Relaxed structures: In0.4375Ga0.5625As/In0.1875Al0.8125As0.875Sb0.125 on In0.8125Al0.1875As(001)

Each layer is strained to the substrate's lattice, and an alloy is one quasirandom cell.

Bulk In0.4375Ga0.5625As, strained in its (001) plane (16 As, 9 Ga and 7 In atoms), relaxed in r2SCAN+rVV10:
32
Lattice="8.4952 0 0 0 8.4952 0 0 0 11.3419" pbc="T T T"
Ga 4.285 4.28 0.772
In 8.458 4.285 0.752
Ga 4.287 8.457 0.782
In 8.461 8.456 0.756
As 2.227 4.352 2.124
As 6.266 4.247 2.235
As 2.216 8.386 2.152
As 6.283 0.001 2.263
In 2.173 2.138 3.569
Ga 6.316 2.143 3.589
Ga 2.179 6.352 3.554
Ga 6.322 6.354 3.571
As 0.003 6.284 4.828
As 8.388 2.219 4.936
As 4.249 6.37 4.961
As 4.351 2.121 5.069
Ga 4.277 4.281 6.332
Ga 8.455 4.287 6.308
Ga 4.283 8.459 6.341
In 8.459 8.463 6.327
As 2.128 4.249 7.6
As 2.232 0.003 7.684
As 6.355 4.354 7.715
As 6.262 8.391 7.799
In 2.187 2.147 9.19
In 6.315 2.144 9.197
In 2.18 6.352 9.183
Ga 6.316 6.354 9.188
As 8.389 6.372 10.513
As 0.006 2.122 10.63
As 4.356 6.357 10.716
As 4.251 2.131 10.834

Bulk In0.1875Al0.8125As0.875Sb0.125, strained in its (001) plane (13 Al, 14 As, 3 In and 2 Sb atoms), relaxed in r2SCAN+rVV10:
32
Lattice="8.4952 0 0 0 8.4952 0 0 0 11.1743" pbc="T T T"
Al 8.462 4.294 0.703
In 8.475 8.458 0.735
Al 4.272 4.384 0.776
Al 4.26 8.36 0.808
As 2.105 4.367 2.038
As 6.382 4.28 2.148
As 2.202 8.375 2.129
As 6.286 8.471 2.239
In 2.14 2.129 3.483
Al 6.354 2.141 3.529
Al 2.122 6.367 3.515
Al 6.37 6.358 3.54
As 0.004 6.388 4.836
As 8.418 2.108 4.937
As 4.243 6.373 4.865
As 4.325 2.117 4.97
Al 0.066 4.29 6.173
Al 4.177 4.274 6.204
Al 8.481 8.45 6.251
Al 4.269 8.463 6.279
As 2.116 4.36 7.553
As 2.112 8.388 7.569
Sb 6.376 4.267 7.657
As 6.395 8.461 7.663
In 2.057 2.134 8.984
Al 2.13 6.368 9.039
Al 6.46 2.027 9.061
Al 6.367 6.454 9.13
As 0.008 6.294 10.396
As 8.421 2.207 10.52
As 4.244 6.391 10.47
Sb 4.318 2.107 10.59

A superlattice of the two layers (19 Al, 46 As, 14 Ga, 15 In and 2 Sb atoms), relaxed in r2SCAN:
96
Lattice="8.4952 0 0 0 8.4952 0 0 0 33.786" pbc="T T T"
Ga 4.285 4.278 0.731
In 8.455 4.268 0.724
Ga 4.283 8.458 0.734
In 8.46 8.471 0.716
As 2.228 4.323 2.095
As 2.216 8.411 2.119
As 6.262 4.257 2.209
As 6.279 8.485 2.227
Ga 2.178 6.35 3.508
In 2.174 2.134 3.572
Ga 6.31 2.141 3.561
Ga 6.32 6.355 3.556
As 0.007 6.285 4.808
As 8.38 2.215 4.922
As 4.242 6.37 4.941
As 4.356 2.12 5.063
Ga 4.275 4.283 6.329
Ga 8.455 4.288 6.293
Ga 4.283 8.454 6.337
In 8.459 8.461 6.322
As 2.125 4.248 7.602
As 2.23 0.002 7.686
As 6.356 4.354 7.715
As 6.263 8.387 7.801
In 2.188 2.146 9.197
In 6.318 2.143 9.206
In 2.178 6.351 9.191
Ga 6.317 6.351 9.198
As 8.389 6.371 10.534
As 0.01 2.119 10.648
As 4.356 6.356 10.729
As 4.251 2.13 10.846
Ga 4.285 4.279 12.133
In 8.461 4.283 12.119
Ga 4.289 8.456 12.146
In 8.462 8.455 12.127
As 2.232 4.359 13.498
As 2.222 8.377 13.527
As 6.281 0.003 13.636
As 6.265 4.241 13.601
In 2.183 2.136 14.932
Ga 6.321 6.348 14.94
Ga 6.309 2.145 14.979
Ga 2.189 6.35 14.953
As 8.482 6.269 16.21
As 8.406 2.227 16.305
As 4.277 6.365 16.378
As 4.336 2.127 16.475
Al 8.46 4.277 17.697
Al 4.293 8.468 17.739
In 8.444 8.466 17.681
Al 4.282 4.273 17.752
As 2.115 4.343 19.007
As 2.21 8.399 19.04
As 6.38 4.256 19.132
As 6.281 0 19.212
Al 2.141 6.381 20.442
In 2.133 2.116 20.463
Al 6.36 2.14 20.526
Al 6.356 6.361 20.492
As 0.011 6.395 21.772
As 4.239 6.38 21.832
As 8.421 2.107 21.927
As 4.32 2.117 21.953
Al 0.068 4.304 23.137
Al 4.173 4.281 23.18
Al 8.481 8.442 23.22
Al 4.267 8.462 23.26
As 2.109 4.367 24.528
As 2.106 8.386 24.545
Sb 6.38 4.275 24.632
As 6.399 8.46 24.64
Al 6.466 2.027 26.041
In 2.049 2.136 25.959
Al 2.121 6.371 26.019
Al 6.37 6.459 26.116
As 0.008 6.302 27.396
As 4.236 6.397 27.439
As 8.422 2.203 27.516
Sb 4.314 2.104 27.56
Al 8.459 4.296 28.874
Al 4.266 4.389 28.91
In 8.485 8.46 28.932
Al 4.244 8.358 28.961
As 2.121 4.373 30.196
As 6.355 4.286 30.295
As 2.222 8.377 30.343
As 6.259 8.468 30.396
Al 6.312 2.145 31.671
In 2.186 2.161 31.676
Al 2.154 6.341 31.712
Al 6.345 6.356 31.7
As 8.485 6.365 32.938
As 8.392 2.127 32.993
As 4.268 6.35 33.103
As 4.35 2.138 33.204
